Relaxed structures: IrGe on InGaAs2(001)

The contact is strained to fit the semiconductor's face, in one or more orientations, and the learned potential PET-MAD chose the terminations. DFT then relaxed each cell, with the semiconductor's middle held.

A periodic cell with two interfaces (As50Ga26Ge35In25Ir32), relaxed in r2SCAN:
168
Lattice="4.1541 8.3083 0 -8.3083 4.1541 0 -5.7038 -1.7303 42.8041" pbc="T T T"
Ga 0 0 0
Ga -4.154 4.154 0
Ga 0 4.154 0
Ga -4.154 8.308 0
Ga 0 8.308 0
As -6.231 4.154 1.363
As -2.077 4.154 1.363
As -6.231 8.308 1.363
As -2.077 8.308 1.363
As 2.077 8.308 1.363
In -2.077 2.077 2.96
In -6.231 6.231 2.96
In -2.077 6.231 2.96
In 2.077 6.231 2.96
In -2.077 10.385 2.96
As -4.154 2.077 4.557
As 0 2.077 4.557
As -4.154 6.231 4.557
As 0 6.231 4.557
As -4.154 10.385 4.557
Ga -8.308 4.154 5.92
Ga -4.154 4.154 5.92
Ga 0 4.154 5.92
Ga -4.154 8.308 5.92
Ga 0 8.308 5.92
As -6.234 4.143 7.272
As -2.079 4.131 7.278
As -6.224 8.305 7.277
As -2.08 8.291 7.285
As 2.081 8.324 7.299
In -2.057 2.087 8.933
In -6.235 6.22 8.866
In -2.106 6.199 8.875
In -6.188 10.384 8.875
In -2.073 10.374 8.874
As 0.007 6.149 10.396
As -4.174 2.148 10.481
As -8.256 6.157 10.521
As -4.188 6.248 10.496
As -4.121 10.361 10.514
Ga -0.009 8.27 11.648
Ga 0.061 4.1 11.83
Ga -8.251 4.087 11.945
Ga -4.234 4.227 11.918
Ga -4.181 8.296 11.896
As -2.152 -0.098 13.046
As -2.067 4.115 13.109
As -2 8.297 13.094
As -6.229 8.385 13.345
As -6.233 4.154 13.502
In -1.331 6.179 14.521
In -2.527 2 14.575
In -5.441 1.885 14.825
In -6.62 6.376 15.035
In -6.527 10.548 14.991
Ge -9.278 5.407 16.56
Ge -2.652 7.285 16.675
Ge -0.962 4.742 16.882
Ge -7.394 2.681 17.037
Ir -5.645 0.99 17.373
Ir -7.64 7.121 17.389
Ir -5.607 11.296 17.393
Ir -3.388 5.072 17.505
Ge -3.649 2.624 17.817
Ge -5.77 8.839 17.831
Ge 0.473 7.986 18.113
Ge -5.646 5.902 18.158
Ir -5.829 3.465 18.762
Ir 0.401 5.52 18.801
Ir -3.795 7.677 18.785
Ir -1.706 1.381 18.86
Ge -8.387 3.658 19.421
Ge -2.118 5.705 19.449
Ge -6.693 1.311 19.73
Ge -8.771 7.526 19.714
Ir -3.008 3.522 20.215
Ir -7.114 5.614 20.169
Ir -0.912 7.676 20.218
Ir -5.087 9.787 20.195
Ge -3.163 0.964 20.807
Ge -5.193 7.23 20.802
Ge -5.201 4.312 21.141
Ge -7.294 10.517 21.152
Ir -5.313 1.752 21.734
Ir -9.504 3.883 21.715
Ir -3.248 5.949 21.727
Ir -7.39 7.975 21.721
Ge -7.882 1.872 22.254
Ge -1.655 3.93 22.273
Ge -8.146 5.786 22.578
Ge -1.95 7.879 22.619
Ir -2.447 1.761 23.219
Ir -6.57 3.824 23.18
Ir -0.362 5.88 23.214
Ir -4.5 8.004 23.202
Ge -10.932 3.385 23.69
Ge -4.639 5.47 23.725
Ge -4.607 2.6 24.082
Ge -6.674 8.811 24.081
Ir -8.942 2.14 24.583
Ir -4.776 0.047 24.722
Ir -2.692 4.198 24.688
Ir -6.8 6.295 24.703
Ge -9.268 6.52 25.086
Ge -3.138 8.557 25.182
Ge -7.718 4.089 25.436
Ge -1.506 6.177 25.5
Ir -10.222 4.337 25.915
Ir -6.058 2.22 26.086
Ir -3.995 6.405 26.078
Ir -8.118 8.529 26.125
Ge -4.173 3.958 26.709
Ge -6.123 10.279 26.677
Ge -4.01 1.099 26.987
Ge -6.178 7.193 26.986
Ir -2.139 2.682 27.225
Ir -6.403 4.785 27.436
Ir -0.119 6.996 27.413
Ir -4.283 8.891 27.571
Ge -8.848 5.033 27.892
As -2.607 7.124 28.059
Ge -6.847 2.257 28.387
Ge -8.067 8.996 28.575
As -1.762 3.777 29.375
As -5.743 8.769 29.595
Ga -11.916 3.449 29.654
As -5.533 4.922 29.717
Ga -3.197 5.653 29.902
As -9.696 4.314 30.051
Ga -5.755 2.68 30.69
Ga -5.923 6.81 31.133
Ga -9.908 6.412 31.244
Ga -9.641 2.24 31.316
As -7.79 10.753 32.135
As -3.7 6.588 32.206
As -3.79 2.381 32.283
As -7.526 2.38 32.433
As -7.884 6.642 32.538
In -11.937 4.443 33.849
In -3.696 4.52 33.829
In -7.668 0.268 33.945
In -7.763 4.475 34.004
In -7.849 8.788 33.969
As -9.89 4.496 35.513
As -5.676 4.502 35.549
As -9.941 8.678 35.51
As -5.681 8.672 35.475
As -5.636 0.319 35.551
Ga -9.858 2.424 36.884
Ga -5.704 2.424 36.884
Ga -9.858 6.578 36.884
Ga -5.704 6.578 36.884
Ga -1.55 6.578 36.884
As -11.935 2.424 38.247
As -7.781 2.424 38.247
As -3.627 2.424 38.247
As -7.781 6.578 38.247
As -3.627 6.578 38.247
In -7.781 0.347 39.844
In -11.935 4.501 39.844
In -7.781 4.501 39.844
In -3.627 4.501 39.844
In -7.781 8.655 39.844
As -5.704 0.347 41.441
As -9.858 4.501 41.441
As -5.704 4.501 41.441
As -9.858 8.655 41.441
As -5.704 8.655 41.441

A periodic cell with two interfaces (As49Ga30Ge46In24Ir51), relaxed in r2SCAN:
200
Lattice="4.1541 8.3083 0 -8.3083 8.3083 0 1.2572 3.6088 40.0065" pbc="T T T"
Ga 0 0 0
Ga -4.154 4.154 0
Ga 0 4.154 0
Ga -4.154 8.308 0
Ga 0 8.308 0
Ga -4.154 12.462 0
As -2.077 4.154 1.363
As -6.231 8.308 1.363
As -2.077 8.308 1.363
As 2.077 8.308 1.363
As -6.231 12.462 1.363
As -2.077 12.462 1.363
In -2.077 6.231 2.96
In 2.077 6.231 2.96
In -6.231 10.385 2.96
In -2.077 10.385 2.96
In 2.077 10.385 2.96
In -2.077 14.539 2.96
As 0 2.077 4.557
As -4.154 6.231 4.557
As 0 6.231 4.557
As -4.154 10.385 4.557
As 0 10.385 4.557
As -4.154 14.54 4.557
Ga 0 4.154 5.92
Ga -4.154 8.308 5.92
Ga 0 8.308 5.92
Ga -4.154 12.462 5.92
Ga 0 12.462 5.92
Ga -4.154 16.617 5.92
As -6.189 12.531 7.233
As -2.105 4.23 7.253
As -6.237 8.245 7.278
As -2.079 8.297 7.284
As -2.079 12.519 7.298
As 2.069 8.278 7.406
In -6.19 10.404 8.718
In -2.276 10.403 8.835
In 1.896 10.481 8.855
In -2.043 6.253 8.957
In -1.83 14.555 9.02
In 2.219 6.148 9.057
As 0 2.71 10.12
As -0.234 10.578 10.437
As -4.327 9.974 10.48
As -3.887 14.124 10.627
As 0.355 5.102 10.752
As -4.173 6.67 11.122
Ga -0.553 8.231 11.535
Ir -1.761 6.079 11.55
Ga -4.057 11.878 11.889
Ga -0.189 12.698 11.858
As 2.009 8.292 11.993
Ga 4.194 9.617 12.073
Ga -4.6 8.755 12.915
Ge -3.691 15.069 12.944
Ge -2.019 3.959 13.009
Ga 1.34 5.157 13.062
Ge -1.193 10.234 13.297
Ir -2.185 8.006 13.643
Ir -1.278 14.653 13.614
Ir 1.294 9.815 13.79
Ir 0.152 3.023 13.902
Ir -6.885 8.801 13.979
Ir -4.674 13.001 13.978
Ir 2.409 7.2 14.153
Ir -3.411 10.601 14.168
Ir -0.815 5.662 14.251
Ir -0.059 12.164 14.28
Ge 0.028 7.949 14.936
Ge -5.898 11.014 14.861
Ge -3.298 6.212 14.957
Ge -2.402 12.893 14.955
Ge 3.322 9.466 15.102
Ge -1.809 15.643 15.912
Ge -2.696 9.002 15.981
Ge -0.208 4.12 16.116
Ge 0.697 10.671 16.165
Ge -5.214 14.086 16.166
Ir -5.092 9.679 16.745
Ir -2.615 4.7 16.791
Ir 0.728 6.402 16.778
Ir -1.71 11.381 16.786
Ir -4.222 16.321 16.852
Ir -0.559 8.842 17.24
Ir -6.324 12.16 17.218
Ir -2.987 13.854 17.229
Ir -3.846 7.196 17.266
Ir 2.869 10.542 17.341
Ge -3.869 11.44 18.016
Ge -1.411 6.479 18.055
Ge 1.917 8.16 18.072
Ge -7.176 9.796 18.087
Ge -0.583 13.172 18.064
Ge 1.253 5.367 19.075
Ge -4.586 8.696 19.122
Ge -1.273 10.37 19.08
Ge -3.738 15.328 19.129
Ge 2.065 12.052 19.155
Ir 1.155 9.688 19.85
Ir -4.633 12.99 19.817
Ir 0.362 3.024 19.882
Ir -2.134 8.027 19.86
Ir -1.338 14.655 19.882
Ir 2.411 7.176 20.347
Ir -0.872 5.535 20.367
Ir -3.389 10.504 20.365
Ir -0.113 12.159 20.368
Ir -2.578 17.145 20.403
Ge -3.308 6.185 21.045
Ge 0.001 7.907 21.135
Ge 3.289 9.538 21.11
Ge -5.781 11.166 21.113
Ge -2.52 12.857 21.156
Ge -5.115 13.936 22.122
Ge -0.144 4.024 22.181
Ge -2.613 8.975 22.18
Ge 0.66 10.653 22.171
Ge -1.868 15.613 22.206
Ir 0.828 6.384 22.923
Ir 1.577 13.028 22.935
Ir -5.003 9.698 23.04
Ir -1.776 11.313 22.976
Ir -4.344 16.288 22.952
Ir -3.835 7.152 23.369
Ir 2.798 10.535 23.441
Ir -6.285 12.165 23.421
Ir -0.481 8.87 23.497
Ir -3.046 13.825 23.487
Ge -3.13 18.183 23.927
Ge -1.363 6.561 24.068
Ge -0.615 13.172 24.138
Ge -3.9 11.567 24.222
Ge 1.869 8.221 24.293
Ge 1.345 5.417 25.182
Ge 2.098 12.075 25.246
Ge -4.456 8.415 25.307
Ge -1.27 10.381 25.31
Ge -3.868 15.39 25.274
Ir 0.301 3.029 25.856
Ir -2.022 8.057 26
Ir -1.586 14.582 26.092
Ir 1.196 9.698 26.239
Ir -4.484 13.061 26.181
Ir -2.486 17.27 26.158
Ir -0.773 5.603 26.368
Ir -0.055 12.225 26.404
Ir -3.502 10.403 26.496
Ir 2.319 7.072 26.78
Ga 0.816 14.473 26.806
Ge -5.796 11.136 26.928
Ge 3.477 9.405 27.048
Ge 0.05 7.828 27.373
Ga -2.375 12.538 27.38
Ga 0.413 4.183 28.069
Ga -2.316 15.791 28.157
Ga -2.893 8.627 28.282
Ga 1.13 11.198 28.299
As -5.611 13.543 28.394
As -4.646 16.248 28.994
As -0.985 12.052 29.451
As -0.9 7.965 29.63
As -0.628 16.411 29.747
As 2.999 11.893 29.759
In 3.377 9.676 31.121
In -4.942 13.172 31.066
In -0.759 14.123 31.109
In -0.882 5.798 31.173
In -0.848 10.037 31.202
In -4.988 10.317 31.182
As 1.308 5.672 32.634
As -2.919 13.995 32.639
As 1.279 9.838 32.717
As -2.891 18.127 32.75
As -2.923 9.85 32.773
As 1.236 14.012 32.779
Ga 1.257 3.609 34.086
Ga -2.897 7.763 34.086
Ga 1.257 7.763 34.086
Ga -2.897 11.917 34.086
Ga 1.257 11.917 34.086
Ga -2.897 16.071 34.086
As -0.82 7.763 35.449
As 3.334 7.763 35.449
As -4.974 11.917 35.449
As -0.82 11.917 35.449
As 3.334 11.917 35.449
As -0.82 16.071 35.449
In -0.82 5.686 37.046
In -4.974 9.84 37.046
In -0.82 9.84 37.046
In 3.334 9.84 37.046
In -4.974 13.994 37.046
In -0.82 13.994 37.046
As 1.257 5.686 38.644
As -2.897 9.84 38.644
As 1.257 9.84 38.644
As -2.897 13.994 38.644
As 1.257 13.994 38.644
As -2.897 18.148 38.644

A periodic cell with two interfaces (As40Ga20Ge36In16Ir34), relaxed in r2SCAN:
146
Lattice="8.3083 0 0 0 8.3083 0 -1.5615 -2.6206 44.3534" pbc="T T T"
Ga 0 0 0
Ga 4.154 0 0
Ga 0 4.154 0
Ga 4.154 4.154 0
As 2.077 0 1.363
As 6.231 0 1.363
As 2.077 4.154 1.363
As 6.231 4.154 1.363
In 2.077 2.077 2.96
In 6.231 2.077 2.96
In 2.077 6.231 2.96
In 6.231 6.231 2.96
As 0 2.077 4.557
As 4.154 2.077 4.557
As 0 6.231 4.557
As 4.154 6.231 4.557
Ga 0 0 5.92
Ga 4.154 0 5.92
Ga 0 4.154 5.92
Ga 4.154 4.154 5.92
As 2.079 -0.002 7.286
As 6.233 -0.013 7.288
As 2.079 4.141 7.288
As 6.233 4.152 7.286
In 2.135 2.066 8.908
In 6.182 2.07 8.887
In 2.028 6.224 8.887
In 6.289 6.22 8.908
As -0.002 2.064 10.409
As 4.152 6.218 10.409
As 4.169 2.068 10.579
As 0.015 6.222 10.579
Ga 4.216 -0.106 11.855
Ga 0.031 0.089 11.872
Ga 0.062 4.048 11.855
Ga 4.185 4.243 11.872
As 6.255 -0.103 13.292
As 2.121 0.013 13.254
As 2.101 4.051 13.292
As 6.275 4.167 13.254
Ge 5.218 2.11 14.575
Ge 1.064 6.264 14.575
Ir 2.584 2.033 14.798
Ir 6.738 6.187 14.798
Ge 0.347 1.449 15.327
Ge 4.501 5.603 15.327
Ge 6.054 -0.494 16.605
Ge 2.661 0.296 16.604
Ir 6.665 1.929 16.562
Ge 1.9 3.66 16.605
Ge 6.815 4.45 16.604
Ir 2.511 6.083 16.562
Ir 0.184 -0.562 16.672
Ir 4.338 3.592 16.672
Ir 4.361 -0.577 18.314
Ir 0.207 3.577 18.314
Ge 0.305 1.096 18.489
Ge 5.121 1.85 18.534
Ir 2.683 1.909 18.533
Ge 4.459 5.25 18.489
Ge 0.967 6.004 18.534
Ir 6.837 6.063 18.533
Ge 6.021 -0.461 20.232
Ir 6.837 1.949 20.225
Ge 1.867 3.693 20.232
Ir 2.683 6.104 20.225
Ir 0.202 -0.515 20.329
Ge 2.608 0.277 20.345
Ir 4.356 3.639 20.329
Ge 6.762 4.431 20.345
Ir 4.421 -0.587 22.041
Ir 0.267 3.567 22.041
Ge 5.212 1.824 22.104
Ge 1.058 5.978 22.104
Ge 0.325 1.093 22.158
Ir 2.743 1.902 22.192
Ge 4.479 5.247 22.158
Ir 6.897 6.056 22.192
Ge 6.016 -0.456 23.919
Ir 6.846 1.944 23.916
Ge 1.862 3.698 23.919
Ir 2.692 6.098 23.916
Ir 0.202 -0.536 24.036
Ge 2.614 0.254 23.958
Ir 4.356 3.618 24.036
Ge 6.768 4.408 23.958
Ge 0.335 1.182 25.743
Ge 5.209 1.838 25.736
Ge 4.489 5.336 25.743
Ge 1.055 5.992 25.736
Ir 4.389 -0.506 25.761
Ir 2.693 1.916 25.814
Ir 0.235 3.648 25.761
Ir 6.847 6.07 25.814
Ir 0.227 -0.556 27.491
Ge 6.058 -0.42 27.529
Ir 4.381 3.598 27.491
Ge 1.904 3.734 27.529
Ir 6.902 2.009 27.554
Ir 2.748 6.163 27.554
Ge 2.652 0.327 27.667
Ge 6.806 4.481 27.667
Ge 0.157 1.086 29.331
Ge 5.135 2.015 29.336
Ge 4.311 5.24 29.331
Ge 0.981 6.169 29.336
Ir 4.642 -0.602 29.536
Ir 0.488 3.552 29.536
Ir 2.731 1.605 29.857
Ir 6.885 5.759 29.857
As 6.716 -0.24 30.836
As 2.562 3.914 30.836
As 2.551 -0.771 30.908
As 6.705 3.383 30.908
Ga 2.609 1.507 32.356
Ga 6.763 5.661 32.356
Ga 6.732 1.517 32.638
Ga 2.578 5.671 32.638
As 0.581 1.549 33.824
As 4.735 5.703 33.824
As 4.6 1.527 33.859
As 0.446 5.681 33.859
In 0.515 -0.53 35.448
In 4.669 3.625 35.448
In 4.666 -0.549 35.47
In 0.512 3.606 35.47
As 2.586 -0.551 37.059
As 6.75 -0.534 37.056
As 2.596 3.621 37.056
As 6.74 3.603 37.059
Ga 2.593 1.534 38.433
Ga 6.747 1.534 38.433
Ga 2.593 5.688 38.433
Ga 6.747 5.688 38.433
As 0.516 1.534 39.796
As 4.67 1.534 39.796
As 0.516 5.688 39.796
As 4.67 5.688 39.796
In 0.516 -0.543 41.393
In 4.67 -0.543 41.393
In 0.516 3.611 41.393
In 4.67 3.611 41.393
As 2.593 -0.543 42.991
As 6.747 -0.543 42.991
As 2.593 3.611 42.991
As 6.747 3.611 42.991
